Relaxed surfaces of InO2La2 (I4/mmm)

Miller indices refer to the conventional cell with roughly a = 4.0 Å, c = 13.8 Å. A slab's termination, or an adsorbate's site, needn't be the most stable one. Unless it was free, the lattice is the bulk crystal's, which may come from another functional.

A (217) slab (16 In, 32 La and 32 O atoms, net moment 0.5 μB), relaxed in r2SCAN+rVV10 with the first 30 atoms held:
80
Lattice="9.5044 0 0 1.7731 18.2691 0 0 0 26.4186" pbc="T T F"
La 9.396 0.932 11.387
La 10.283 10.067 11.387
O 2.094 8.095 11.525
O 2.981 17.23 11.525
In 5.96 2.188 11.862
In 6.847 11.322 11.862
O 1.208 5.415 12.199
O 2.095 14.549 12.199
La 2.524 3.443 12.337
La 3.411 12.578 12.337
La 8.51 4.706 12.735
La 9.397 13.841 12.735
O 0.322 2.735 12.872
O 1.209 11.869 12.872
In 5.074 5.962 13.209
In 5.961 15.096 13.209
O 8.94 0.054 13.546
O 9.827 9.189 13.546
La 1.638 7.217 13.684
La 2.525 16.352 13.684
La 7.625 8.481 14.082
La 8.511 17.615 14.082
O 8.941 6.509 14.22
O 9.827 15.643 14.22
In 3.302 0.601 14.557
In 4.189 9.736 14.557
O 8.054 3.829 14.893
O 8.941 12.963 14.893
La 9.37 1.857 15.031
La 10.257 10.991 15.031
O 4.582 3.318 8.14
O 5.687 12.404 8.23
In 10.549 18.063 8.241
La 5.855 1.486 8.366
La 6.9 10.583 8.57
La 2.439 2.473 8.725
La 3.516 11.672 8.719
O 3.873 0.706 8.834
O 4.869 9.822 8.831
In 9.397 12.988 9.329
In 8.39 3.627 9.392
O 3.735 6.896 9.527
La 5.037 5.062 9.599
O 4.777 16.012 9.614
La 6.071 14.192 9.691
O 2.858 4.295 10.139
La 1.589 6.291 10.093
O 3.853 13.417 10.148
La 2.586 15.455 10.069
In 8.718 16.588 10.166
In 7.679 7.562 10.563
O 2.935 10.754 10.734
O 2.091 1.641 10.832
La 4.295 8.744 10.864
La 5.215 17.883 10.864
O 7.172 1.147 15.585
La 5.825 3.182 15.561
La 6.738 12.31 15.584
O 8.105 10.308 15.67
In 3.368 13.481 15.836
In 2.326 4.464 16.248
O 7.212 7.635 16.272
La 9.451 14.767 16.325
O 8.182 16.763 16.279
La 8.461 5.601 16.352
La 4.985 6.887 16.73
O 6.268 5.051 16.802
La 6.003 15.999 16.825
O 7.306 14.168 16.9
In 2.653 17.459 17.028
In 1.659 8.075 17.077
O 5.4 2.085 17.592
O 6.203 11.243 17.621
La 6.833 0.317 17.693
La 7.54 9.384 17.698
La 4.169 10.46 17.844
La 3.421 1.307 18.068
In 0.489 2.97 18.172
O 5.387 8.644 18.215
O 6.463 17.741 18.283

A (1 0 11) slab (18 In, 36 La and 36 O atoms), relaxed in r2SCAN+rVV10 with the first 38 atoms held:
90
Lattice="8.2082 0 0 2.0499 23.6168 0 0 0 28.5485" pbc="T T F"
La 4.104 1.372 12.281
La 8.208 1.372 12.281
O 4.102 20.715 12.346
O 8.206 20.715 12.346
In 2.051 7.926 12.647
In 6.156 7.926 12.647
O 2.05 18.754 12.949
O 6.155 18.754 12.949
La 4.103 14.48 13.014
La 8.207 14.48 13.014
La 2.05 21.066 13.488
La 6.154 21.066 13.488
O 4.103 16.792 13.552
O 8.207 16.792 13.552
In 2.052 4.003 13.854
In 6.156 4.003 13.854
La 4.103 10.557 14.221
La 8.207 10.557 14.221
O 2.051 14.831 14.156
O 6.155 14.831 14.156
La 2.051 17.144 14.694
La 6.155 17.144 14.694
O 4.103 12.87 14.759
O 8.207 12.87 14.759
In 2.052 0.081 15.061
In 6.156 0.081 15.061
La 4.104 6.634 15.427
La 8.208 6.634 15.427
O 2.051 10.908 15.363
O 6.155 10.908 15.363
La 2.051 13.221 15.901
La 6.155 13.221 15.901
O 4.104 8.947 15.966
O 8.208 8.947 15.966
In 4.103 19.775 16.268
In 8.207 19.775 16.268
O 2.052 6.986 16.569
O 6.156 6.986 16.569
In 4.897 21.873 7.535
In 2.332 23.139 7.879
In 2.627 20.122 8.897
In 5.777 19.663 9.065
La 2.024 2.685 9.403
La 6.201 2.674 9.422
O 2.053 4.891 9.952
O 6.17 4.894 9.952
O 4.11 2.93 10.321
O 8.214 2.977 10.431
La 8.219 22.295 10.53
In 1.703 9.696 10.552
In 4.762 11.836 10.738
In 6.956 10.116 10.847
La 4.109 22.415 10.769
O 6.152 0.985 10.991
La 4.111 5.237 11.022
La 8.217 5.289 11.041
O 2.057 1.088 11.065
In 2.004 12.401 11.271
O 1.984 22.677 11.713
O 6.22 22.682 11.699
La 4.099 18.481 11.837
La 8.198 18.503 11.853
La 4.085 2.703 16.59
La 8.228 2.706 16.584
La 2.058 9.273 17.037
La 6.153 9.27 17.045
O 4.101 5.036 17.298
O 8.21 5.044 17.293
In 4.134 15.926 17.329
In 8.176 15.894 17.33
La 2.05 22.312 17.72
La 6.156 22.306 17.734
O 2.051 3.085 17.949
O 6.157 3.058 17.91
La 6.155 5.349 18.246
La 2.053 5.371 18.259
O 4.124 1.048 18.423
O 8.191 1.056 18.412
La 2.027 18.366 18.93
La 6.182 18.382 18.947
O 4.107 22.638 19.009
O 8.205 22.695 18.996
La 2.049 1.29 19.396
La 6.158 1.325 19.446
O 2.063 20.684 19.557
O 6.143 20.704 19.612
O 4.099 18.741 20
O 8.215 18.72 20.07
La 8.225 20.929 20.53
La 4.088 20.917 20.576

A (1 0 11) slab (18 In, 36 La and 36 O atoms), relaxed in r2SCAN+rVV10 with the first 38 atoms held:
90
Lattice="8.2082 0 0 2.0499 23.6168 0 0 0 28.5485" pbc="T T F"
La 4.104 1.372 12.281
La 8.208 1.372 12.281
O 4.102 20.715 12.346
O 8.206 20.715 12.346
In 2.051 7.926 12.647
In 6.156 7.926 12.647
O 2.05 18.754 12.949
O 6.155 18.754 12.949
La 4.103 14.48 13.014
La 8.207 14.48 13.014
La 2.05 21.066 13.488
La 6.154 21.066 13.488
O 4.103 16.792 13.552
O 8.207 16.792 13.552
In 2.052 4.003 13.854
In 6.156 4.003 13.854
La 4.103 10.557 14.221
La 8.207 10.557 14.221
O 2.051 14.831 14.156
O 6.155 14.831 14.156
La 2.051 17.144 14.694
La 6.155 17.144 14.694
O 4.103 12.87 14.759
O 8.207 12.87 14.759
In 2.052 0.081 15.061
In 6.156 0.081 15.061
La 4.104 6.634 15.427
La 8.208 6.634 15.427
O 2.051 10.908 15.363
O 6.155 10.908 15.363
La 2.051 13.221 15.901
La 6.155 13.221 15.901
O 4.104 8.947 15.966
O 8.208 8.947 15.966
In 4.103 19.775 16.268
In 8.207 19.775 16.268
O 2.052 6.986 16.569
O 6.156 6.986 16.569
In 4.889 21.863 7.532
In 2.335 23.134 7.878
In 2.614 20.12 8.91
In 5.776 19.672 9.077
La 2.025 2.693 9.407
La 6.199 2.674 9.421
O 2.049 4.901 9.972
O 6.17 4.89 9.966
O 4.109 2.927 10.322
O 8.213 2.971 10.432
In 1.968 13.332 10.532
La 8.218 22.297 10.525
In 4.348 11.867 10.558
La 4.11 22.414 10.773
O 6.151 0.986 10.99
La 4.115 5.231 11.045
O 2.057 1.09 11.065
La 8.209 5.269 11.069
In 1.574 10.501 11.107
In 6.692 10.444 11.213
O 1.982 22.677 11.713
O 6.222 22.682 11.7
La 8.2 18.498 11.817
La 4.098 18.481 11.855
La 4.077 2.683 16.568
La 8.234 2.697 16.574
La 2.056 9.281 17.024
La 6.14 9.282 17.033
O 4.099 5.021 17.29
O 8.212 5.056 17.305
In 4.151 15.947 17.321
In 8.151 15.928 17.329
La 2.094 22.317 17.713
La 6.106 22.319 17.73
O 6.15 3.031 17.873
O 2.058 3.074 17.916
La 6.148 5.31 18.234
La 2.06 5.345 18.253
O 4.111 1.055 18.431
O 8.199 1.057 18.405
O 8.207 22.655 18.938
La 2.076 18.375 18.953
La 6.124 18.394 18.968
O 4.099 22.688 19.036
La 2.042 1.326 19.427
La 6.162 1.307 19.427
O 2.043 20.696 19.554
O 6.151 20.713 19.599
O 8.209 18.771 19.997
O 4.092 18.731 20.09
La 4.086 20.942 20.568
La 8.219 20.963 20.55

A (1 0 11) slab (18 In, 36 La and 36 O atoms, net moment 1.4 μB), relaxed in r2SCAN+rVV10 with the first 38 atoms held:
90
Lattice="8.2082 0 0 2.0499 23.6168 0 0 0 28.5485" pbc="T T F"
La 4.104 1.372 12.281
La 8.208 1.372 12.281
O 4.102 20.715 12.346
O 8.206 20.715 12.346
In 2.051 7.926 12.647
In 6.156 7.926 12.647
O 2.05 18.754 12.949
O 6.155 18.754 12.949
La 4.103 14.48 13.014
La 8.207 14.48 13.014
La 2.05 21.066 13.488
La 6.154 21.066 13.488
O 4.103 16.792 13.552
O 8.207 16.792 13.552
In 2.052 4.003 13.854
In 6.156 4.003 13.854
La 4.103 10.557 14.221
La 8.207 10.557 14.221
O 2.051 14.831 14.156
O 6.155 14.831 14.156
La 2.051 17.144 14.694
La 6.155 17.144 14.694
O 4.103 12.87 14.759
O 8.207 12.87 14.759
In 2.052 0.081 15.061
In 6.156 0.081 15.061
La 4.104 6.634 15.427
La 8.208 6.634 15.427
O 2.051 10.908 15.363
O 6.155 10.908 15.363
La 2.051 13.221 15.901
La 6.155 13.221 15.901
O 4.104 8.947 15.966
O 8.208 8.947 15.966
In 4.103 19.775 16.268
In 8.207 19.775 16.268
O 2.052 6.986 16.569
O 6.156 6.986 16.569
In 4.851 21.932 7.508
In 2.302 23.179 7.883
In 2.608 20.161 8.879
In 5.764 19.746 9.066
La 2.023 2.673 9.396
La 6.203 2.657 9.412
O 2.052 4.888 9.939
O 6.17 4.887 9.937
O 4.11 2.929 10.316
O 8.213 2.979 10.429
In 1.791 9.674 10.52
La 8.219 22.293 10.533
In 4.751 11.717 10.771
La 4.109 22.412 10.774
In 7.031 10.075 10.854
O 6.151 0.993 11.001
La 4.114 5.242 10.993
La 8.214 5.293 11.013
O 2.056 1.093 11.074
In 1.998 12.371 11.275
O 1.986 22.685 11.72
O 6.219 22.69 11.707
La 4.107 18.476 11.848
La 8.188 18.494 11.837
La 4.085 2.704 16.567
La 8.228 2.703 16.57
La 2.053 9.266 17.038
La 6.155 9.261 17.046
O 4.102 5.037 17.289
O 8.21 5.039 17.292
In 4.051 15.915 17.325
In 8.257 15.927 17.318
La 2.07 22.313 17.747
La 6.135 22.306 17.739
O 2.052 3.085 17.903
O 6.157 3.05 17.867
La 6.153 5.344 18.248
La 2.054 5.369 18.259
O 4.116 1.062 18.416
O 8.198 1.071 18.436
La 2.054 18.405 18.927
La 6.152 18.395 18.922
O 8.204 22.692 19.022
O 4.106 22.687 19.065
La 2.059 1.338 19.398
La 6.15 1.347 19.418
O 2.054 20.719 19.626
O 6.152 20.71 19.614
O 4.106 18.726 20.046
O 8.204 18.737 20.032
La 4.106 20.91 20.574
La 8.204 20.925 20.552

A (101) slab (6 In, 12 La and 12 O atoms), relaxed in r2SCAN+rVV10 with the first 10 atoms held:
30
Lattice="7.5266 0 0 2.2381 7.8972 0 0 0 26.4637" pbc="T T F"
In 5.288 0.633 11.756
In 6.407 4.582 11.756
O 1.525 1.7 12.74
O 2.644 5.648 12.74
La 3.187 3.362 13.078
La 4.306 7.31 13.078
La 7.39 2.171 14.369
La 8.509 6.119 14.369
O 1.525 3.833 14.708
O 2.644 7.781 14.708
O 2.317 1.476 8.666
O 3.436 5.424 8.666
In 5.845 0.475 8.818
La 3.802 3.185 8.797
In 6.965 4.423 8.818
La 4.921 7.134 8.797
La 0.923 1.869 10.486
La 2.042 5.818 10.486
O 2.644 3.515 10.747
O 3.764 7.464 10.747
In 4.198 0.94 15.81
In 5.317 4.888 15.81
O 8.014 1.99 16.705
O 9.133 5.938 16.705
La 2.104 3.669 16.962
La 3.223 7.618 16.962
La 6.407 2.45 18.214
La 7.526 6.398 18.214
O 6.798 0.203 18.592
O 7.917 4.151 18.592

A (101) slab (6 In, 12 La and 12 O atoms, net moment 1.6 μB), relaxed in r2SCAN+rVV10 with the first 10 atoms held:
30
Lattice="7.5266 0 0 2.2381 7.8972 0 0 0 26.4637" pbc="T T F"
In 5.288 0.633 11.756
In 6.407 4.582 11.756
O 1.525 1.7 12.74
O 2.644 5.648 12.74
La 3.187 3.362 13.078
La 4.306 7.31 13.078
La 7.39 2.171 14.369
La 8.509 6.119 14.369
O 1.525 3.833 14.708
O 2.644 7.781 14.708
La 3.503 3.324 8.519
O 2.313 1.376 8.621
O 3.36 5.592 8.618
In 6.757 4.023 8.828
In 5.819 1.046 8.943
La 5.067 7.082 8.918
La 1.027 1.842 10.506
La 1.964 5.883 10.455
O 2.616 3.591 10.633
O 3.77 7.429 10.779
In 4.227 1.119 15.829
In 5.246 4.729 15.849
O 8.007 1.989 16.723
O 9.105 5.957 16.695
La 2.081 3.679 16.985
La 3.218 7.615 16.972
La 7.483 6.416 18.192
La 6.409 2.445 18.266
O 6.786 0.186 18.589
O 7.887 4.187 18.596

A (107) slab (12 In, 24 La and 24 O atoms, net moment 4 μB), relaxed in r2SCAN+rVV10 with the first 24 atoms held:
60
Lattice="8.2082 0 0 2.0507 15.955 0 0 0 25.8301" pbc="T T F"
La 2.052 3.207 10.865
La 6.156 3.207 10.865
La 2.051 12.579 11.393
La 6.156 12.579 11.393
O 2.051 14.947 11.575
O 6.155 14.947 11.575
In 4.104 6.045 12.022
In 8.208 6.045 12.022
O 4.104 13.099 12.468
O 8.208 13.099 12.468
La 4.103 15.467 12.651
La 8.207 15.467 12.651
La 2.052 8.884 13.179
La 6.156 8.884 13.179
O 2.052 11.252 13.362
O 6.156 11.252 13.362
In 4.105 2.35 13.808
In 8.209 2.35 13.808
O 4.104 9.404 14.255
O 8.208 9.404 14.255
La 4.104 11.772 14.437
La 8.208 11.772 14.437
La 2.052 5.189 14.965
La 6.156 5.189 14.965
La 4.125 4.232 7.916
La 8.177 4.203 7.898
O 8.182 6.446 8.135
O 4.114 6.491 8.169
In 3.603 13.147 8.412
In 8.621 12.614 8.618
O 2.045 4.534 8.762
O 6.155 4.593 8.863
In 2.683 10.425 8.888
La 2.029 6.932 9.169
La 6.17 6.958 9.187
La 4.092 0.271 9.624
La 8.208 0.266 9.629
O 4.101 2.613 9.591
O 8.203 2.624 9.595
In 8.236 9.909 10.03
O 6.146 0.747 10.564
O 2.055 0.776 10.567
O 2.05 7.62 15.264
O 6.167 7.648 15.266
In 6.127 14.442 15.8
O 4.11 5.772 16.235
O 8.212 5.783 16.239
La 4.105 8.13 16.201
La 8.221 8.124 16.206
La 6.143 1.438 16.643
La 2.075 1.464 16.661
In 3.473 13.926 16.942
O 6.158 3.803 16.967
O 2.06 3.861 17.069
In 5.742 11.737 17.212
In 2.553 11.203 17.419
O 4.131 1.95 17.695
O 8.199 1.905 17.661
La 4.136 4.193 17.933
La 8.187 4.164 17.915

A (107) slab (12 In, 24 La and 24 O atoms), relaxed in r2SCAN+rVV10 with the first 24 atoms held:
60
Lattice="8.2082 0 0 2.0507 15.955 0 0 0 25.8301" pbc="T T F"
La 2.052 3.207 10.865
La 6.156 3.207 10.865
La 2.051 12.579 11.393
La 6.156 12.579 11.393
O 2.051 14.947 11.575
O 6.155 14.947 11.575
In 4.104 6.045 12.022
In 8.208 6.045 12.022
O 4.104 13.099 12.468
O 8.208 13.099 12.468
La 4.103 15.467 12.651
La 8.207 15.467 12.651
La 2.052 8.884 13.179
La 6.156 8.884 13.179
O 2.052 11.252 13.362
O 6.156 11.252 13.362
In 4.105 2.35 13.808
In 8.209 2.35 13.808
O 4.104 9.404 14.255
O 8.208 9.404 14.255
La 4.104 11.772 14.437
La 8.208 11.772 14.437
La 2.052 5.189 14.965
La 6.156 5.189 14.965
La 4.113 4.187 7.886
La 8.205 4.177 7.88
O 4.103 6.409 8.102
O 8.215 6.4 8.09
In 6.03 10.5 8.578
In 8.069 12.661 8.664
O 2.052 4.503 8.792
O 6.161 4.525 8.79
La 2.054 6.895 9.148
La 6.172 6.942 9.133
La 4.133 0.296 9.638
La 8.176 0.301 9.644
O 4.114 2.613 9.609
O 8.2 2.611 9.612
In 8.552 9.898 9.962
In 3.928 9.699 10.353
O 2.052 0.713 10.479
O 6.155 0.777 10.571
O 6.158 7.619 15.259
O 2.053 7.682 15.351
In 2.227 14.652 15.477
In 5.812 14.453 15.868
O 4.113 5.784 16.218
O 8.199 5.782 16.221
La 4.137 8.094 16.186
La 8.18 8.099 16.192
La 2.051 1.501 16.682
La 6.14 1.454 16.697
O 2.052 3.893 17.038
O 6.152 3.87 17.04
In 6.294 11.689 17.166
In 8.334 13.851 17.252
O 4.097 1.996 17.74
O 8.21 1.986 17.728
La 4.108 4.218 17.95
La 8.2 4.209 17.944

A (116) slab (6 In, 12 La and 12 O atoms), relaxed in r2SCAN+rVV10:
30
Lattice="5.8038 0 0 0 11.1369 0 0 0 24.747" pbc="T T F"
O 1.546 1.201 7.922
O 4.258 1.201 7.922
La 2.902 3.039 7.866
In 2.902 7.069 8.026
La 2.902 10.586 8.126
In 0 8.84 9.283
La 0 1.551 9.607
O 1.45 3.518 9.592
O 4.353 3.518 9.592
La 0 5.407 9.676
La 2.902 7.665 11.423
La 2.902 3.884 11.479
O 1.453 5.752 11.491
O 4.351 5.752 11.491
In 2.902 0.382 11.601
In 0 2.304 13.141
La 0 6.158 13.321
O 1.449 8.071 13.253
O 4.355 8.071 13.253
La 0 9.94 13.264
La 2.902 1.136 15.136
La 2.902 8.416 15.068
O 1.452 10.306 15.151
O 4.352 10.306 15.151
In 2.902 4.983 15.458
La 0 3.237 16.617
In 0 6.756 16.718
O 1.356 1.486 16.82
O 4.448 1.486 16.82
La 0 10.785 16.878

A (112) slab (4 In, 8 La and 8 O atoms), relaxed in r2SCAN+rVV10:
20
Lattice="5.8038 0 0 0 7.5266 0 0 0 25.4296" pbc="T T F"
La 0 3.277 8.031
O 1.353 4.797 8.718
O 4.451 4.797 8.718
In 2.902 1.259 8.962
La 0 6.516 9.551
La 2.902 4.399 10.402
In 0 2.19 11.228
O 1.442 6.042 11.353
O 4.362 6.042 11.353
La 2.902 0.143 12.285
La 0 5.457 13.139
O 1.46 7.085 14.072
O 4.344 7.085 14.072
In 2.902 3.41 14.197
La 0 1.201 15.022
La 2.902 6.61 15.873
In 0 4.341 16.462
O 1.549 0.804 16.706
O 4.255 0.804 16.706
La 2.902 2.324 17.393

A (109) slab (16 In, 32 La and 32 O atoms, net moment 2.1 μB), relaxed in r2SCAN+rVV10 with the first 30 atoms held:
80
Lattice="8.2082 0 0 -2.0538 19.731 0 0 0 27.266" pbc="T T F"
O 2.05 19.032 11.827
O 6.155 19.032 11.827
La 0 1.643 12.224
La 4.104 1.643 12.224
In 2.051 8.206 12.189
In 6.156 8.206 12.189
La -0.001 14.77 12.153
La 4.103 14.77 12.153
O -0.001 17.112 12.55
O 4.103 17.112 12.55
O 2.051 15.191 13.272
O 6.155 15.191 13.272
In 2.052 4.365 13.633
In 6.156 4.365 13.633
La -0.001 10.929 13.598
La 4.103 10.929 13.598
La 2.051 17.532 13.668
La 6.155 17.532 13.668
O -0.001 13.27 13.994
O 4.103 13.27 13.994
O 2.051 11.349 14.716
O 6.155 11.349 14.716
La 0 7.087 15.042
La 4.104 7.087 15.042
In 2.052 0.523 15.077
In 6.156 0.523 15.077
La 2.051 13.691 15.113
La 6.155 13.691 15.113
O -0.001 9.429 15.439
O 4.104 9.429 15.439
La 2.063 6.811 7.975
La 6.145 6.828 8.007
In -1.834 19.368 7.966
In -0.454 16.796 8.081
O 2.06 9.009 8.443
O 6.144 9.049 8.37
O 0.01 7.075 8.916
O 4.091 7.075 8.959
La 2.018 2.739 9.292
La 6.205 2.705 9.27
In 1.833 15.585 9.384
O 6.169 5.039 9.492
O 2.044 5.094 9.539
La -0.021 9.459 9.452
La 4.121 9.467 9.48
O 4.12 3.074 10.168
O -0.008 3.138 10.279
In 1.955 12.301 10.588
La 4.117 18.575 10.727
La -0.022 5.498 10.834
La 4.129 5.45 10.81
La 0.005 18.64 10.823
In 6.212 11.999 10.871
O 2.068 1.249 11.023
O 6.145 1.154 10.981
O 6.152 7.541 16.315
O 2.053 7.557 16.29
La 0.023 3.232 16.406
La 4.074 3.25 16.427
In -0.202 16.49 16.434
La 6.2 9.842 16.472
La 2.004 9.883 16.501
In 4.169 16.415 16.463
O 0.001 5.605 17.01
O 4.099 5.647 17.067
O 6.152 3.644 17.684
O 2.046 3.7 17.724
La 2.009 19.051 17.879
La 6.178 19.095 17.889
La 6.175 5.948 17.966
La 2.028 5.988 17.971
In 0.632 12.85 18.129
In 1.895 15.54 18.175
O -0.015 1.732 18.373
O 4.105 1.724 18.374
O 4.102 19.543 18.882
O -0.019 19.524 18.983
La 2.05 2.002 19.309
La 6.144 2.002 19.329
In -0.092 10.427 19.314

A (109) slab (16 In, 32 La and 32 O atoms, net moment 1 μB), relaxed in r2SCAN+rVV10 with the first 30 atoms held:
80
Lattice="8.2082 0 0 -2.0538 19.731 0 0 0 27.266" pbc="T T F"
O 2.05 19.032 11.827
O 6.155 19.032 11.827
La 0 1.643 12.224
La 4.104 1.643 12.224
In 2.051 8.206 12.189
In 6.156 8.206 12.189
La -0.001 14.77 12.153
La 4.103 14.77 12.153
O -0.001 17.112 12.55
O 4.103 17.112 12.55
O 2.051 15.191 13.272
O 6.155 15.191 13.272
In 2.052 4.365 13.633
In 6.156 4.365 13.633
La -0.001 10.929 13.598
La 4.103 10.929 13.598
La 2.051 17.532 13.668
La 6.155 17.532 13.668
O -0.001 13.27 13.994
O 4.103 13.27 13.994
O 2.051 11.349 14.716
O 6.155 11.349 14.716
La 0 7.087 15.042
La 4.104 7.087 15.042
In 2.052 0.523 15.077
In 6.156 0.523 15.077
La 2.051 13.691 15.113
La 6.155 13.691 15.113
O -0.001 9.429 15.439
O 4.104 9.429 15.439
La 2.084 6.758 7.928
La 6.139 6.757 7.926
In -1.885 19.244 7.967
O 2.084 8.966 8.345
O 6.142 8.966 8.345
In -0.697 16.612 8.269
O 0.007 6.995 8.815
O 4.112 7.028 8.907
La 2.026 2.711 9.27
La 6.197 2.704 9.269
La 0.009 9.344 9.41
In 1.754 15.48 9.384
O 2.055 5.036 9.491
O 6.167 5.028 9.484
La 4.113 9.383 9.454
O 4.116 3.057 10.176
O 0 3.118 10.261
In 1.663 12.268 10.573
La 4.123 18.577 10.732
La 0.004 5.495 10.791
La 4.113 5.455 10.786
In 6.41 11.978 10.819
La 0.005 18.632 10.819
O 6.147 1.147 10.979
O 2.067 1.233 11.015
La 0.02 3.234 16.391
La 4.082 3.231 16.4
O 2.049 7.567 16.367
O 6.156 7.551 16.358
In 4.36 16.497 16.426
La 6.189 9.838 16.458
La 2.011 9.854 16.468
In -0.256 16.396 16.6
O 0.002 5.606 17.006
O 4.1 5.607 17.006
O 6.156 3.628 17.633
O 2.052 3.666 17.667
La 2.021 19.145 17.895
La 6.175 19.148 17.926
La 2.049 5.925 17.988
La 6.156 5.901 17.973
In 0.057 13.729 17.995
In 2.232 15.659 18.059
O -0.004 1.757 18.367
O 4.105 1.768 18.395
O 4.106 19.603 18.919
In -0.098 11.153 18.979
O -0.004 19.578 18.998
La 2.046 2.071 19.347
La 6.162 2.074 19.352

A (114) slab (12 In, 24 La and 24 O atoms, net moment 0.1 μB), relaxed in r2SCAN+rVV10 with the first 22 atoms held:
60
Lattice="9.5044 0 0 3.5448 11.0543 0 0 0 29" pbc="T T F"
In 5.96 1.136 12.273
In 7.733 6.664 12.273
La 2.524 2.238 13.04
La 4.297 7.765 13.04
O 9.826 1.421 13.387
O 10.713 4.184 13.387
O 11.599 6.948 13.387
O 12.485 9.711 13.387
La 8.51 3.366 13.734
La 10.283 8.894 13.734
In 5.074 4.468 14.5
In 6.847 9.995 14.5
La 9.37 0.043 15.266
La 11.143 5.57 15.266
O 8.054 1.989 15.613
O 8.941 4.752 15.613
O 9.827 7.516 15.613
O 10.713 10.28 15.613
La 5.852 1.171 15.96
La 7.625 6.698 15.96
In 2.416 2.273 16.727
In 4.189 7.8 16.727
In 12.479 10.914 8.223
La 5.862 1.214 8.661
O 4.597 3.002 8.908
La 7.825 6.616 8.898
O 3.892 0.356 9.003
O 5.777 5.882 8.996
O 6.679 8.438 9.07
La 2.466 2.142 9.293
La 4.463 7.808 9.308
In 10.567 9.034 9.806
In 8.52 3.151 10.03
La 5.121 4.42 10.681
La 7.046 9.963 10.773
O 2.871 3.629 11.083
O 3.811 6.397 11.081
O 2.119 0.849 11.173
O 4.82 9.118 11.178
La 9.427 0.015 11.539
La 11.13 5.581 11.533
La 8.523 3.355 17.467
La 10.226 8.921 17.461
O 8.029 8.088 17.827
O 8.873 10.873 17.822
O 6.338 2.539 17.919
O 7.278 5.307 17.917
La 6.647 10.028 18.227
La 5.028 4.517 18.319
In 11.134 5.786 18.97
In 12.631 10.957 19.194
La 5.686 1.128 19.692
La 7.683 6.795 19.707
O 3.47 0.498 19.93
O 4.372 3.054 20.004
O 6.257 8.58 19.997
La 2.324 2.321 20.102
O 5.552 5.935 20.092
La 4.287 7.722 20.339
In 10.719 9.077 20.777

A (114) slab (12 In, 24 La and 24 O atoms, net moment 3.8 μB), relaxed in r2SCAN+rVV10 with the first 22 atoms held:
60
Lattice="9.5044 0 0 3.5448 11.0543 0 0 0 29" pbc="T T F"
In 5.96 1.136 12.273
In 7.733 6.664 12.273
La 2.524 2.238 13.04
La 4.297 7.765 13.04
O 9.826 1.421 13.387
O 10.713 4.184 13.387
O 11.599 6.948 13.387
O 12.485 9.711 13.387
La 8.51 3.366 13.734
La 10.283 8.894 13.734
In 5.074 4.468 14.5
In 6.847 9.995 14.5
La 9.37 0.043 15.266
La 11.143 5.57 15.266
O 8.054 1.989 15.613
O 8.941 4.752 15.613
O 9.827 7.516 15.613
O 10.713 10.28 15.613
La 5.852 1.171 15.96
La 7.625 6.698 15.96
In 2.416 2.273 16.727
In 4.189 7.8 16.727
In 10.85 8.621 7.736
La 5.842 1.118 8.808
La 7.762 6.723 8.776
O 3.788 0.395 8.934
O 4.667 2.978 8.924
O 5.749 5.885 8.995
O 6.528 8.488 9.008
La 2.512 2.258 9.3
La 4.372 7.731 9.297
In 8.505 3.373 10.144
In 10.139 8.982 10.344
La 5.156 4.403 10.701
La 6.894 10.024 10.727
O 1.968 0.902 11.091
O 2.888 3.657 11.092
O 3.821 6.385 11.107
O 4.679 9.164 11.107
La 11.133 5.592 11.546
La 9.308 0.048 11.562
La 10.345 8.889 17.438
La 8.52 3.344 17.454
O 6.327 2.551 17.893
O 7.261 5.28 17.908
O 8.181 8.035 17.91
O 9.014 10.827 17.893
La 4.993 4.534 18.299
La 6.8 9.967 18.273
In 3.555 11.009 18.656
In 11.148 5.563 18.856
La 5.777 1.206 19.703
La 7.637 6.679 19.7
O 3.621 0.449 19.992
O 4.4 3.052 20.005
O 5.482 5.959 20.076
O 6.361 8.541 20.066
La 2.387 2.213 20.224
La 4.307 7.819 20.192
In 8.803 0.315 21.264

A (109) slab (16 In, 32 La and 32 O atoms), relaxed in r2SCAN+rVV10 with the first 40 atoms held:
80
Lattice="8.2082 0 0 -2.0538 19.731 0 0 0 28.6754" pbc="T T F"
O 2.05 19.032 11.792
O 6.155 19.032 11.792
La -0.001 14.77 12.118
La 4.103 14.77 12.118
La 0 1.643 12.189
La 4.104 1.643 12.189
In 2.051 8.206 12.153
In 6.156 8.206 12.153
O -0.001 17.112 12.515
O 4.103 17.112 12.515
O 2.051 15.191 13.237
O 6.155 15.191 13.237
In 2.052 4.365 13.598
In 6.156 4.365 13.598
La -0.001 10.929 13.563
La 4.103 10.929 13.563
La 2.051 17.532 13.633
La 6.155 17.532 13.633
O -0.001 13.27 13.959
O 4.103 13.27 13.959
O 2.051 11.349 14.681
O 6.155 11.349 14.681
In 2.052 0.523 15.042
In 6.156 0.523 15.042
La 0 7.087 15.007
La 4.104 7.087 15.007
La 2.051 13.691 15.077
La 6.155 13.691 15.077
O -0.001 9.429 15.404
O 4.104 9.429 15.404
O 2.052 7.508 16.126
O 6.156 7.508 16.126
La 0 3.246 16.452
La 4.104 3.246 16.452
La 2.051 9.849 16.522
La 6.156 9.849 16.522
In -0.001 16.413 16.487
In 4.103 16.413 16.487
O 0 5.587 16.848
O 4.104 5.587 16.848
In 4.833 18.025 7.596
In 2.273 19.288 7.905
In 2.581 16.34 9.085
La 2.093 2.708 9.232
La 6.122 2.723 9.22
In 5.76 15.934 9.275
O 2.072 4.96 9.628
O 6.131 4.962 9.645
O 0.004 3.03 10.108
O 4.099 3.084 10.236
In -0.134 9.143 10.393
La 0.01 18.557 10.645
La 0.006 5.392 10.661
La 4.097 5.405 10.71
In 1.996 11.026 10.849
La 4.108 18.681 10.824
O 2.043 1.148 10.944
O 6.161 1.275 11.005
O 2.056 3.685 17.776
O 6.153 3.717 17.785
In 0.035 12.651 17.796
In 4.068 12.653 17.785
La 2.092 19.045 17.779
La 6.112 19.044 17.774
La 2.049 5.976 17.85
La 6.159 5.991 17.857
O 0.019 1.704 18.368
O 4.087 1.71 18.38
O -0.002 19.451 18.978
O 4.104 19.481 19.069
La 2.073 15.205 19.248
La 6.134 15.197 19.242
La 6.16 2.009 19.349
La 2.048 1.984 19.383
O 6.158 17.546 19.733
O 2.045 17.557 19.744
O -0.004 15.648 20.276
O 4.105 15.611 20.35
La 4.107 17.841 20.708
La -0.005 17.862 20.698
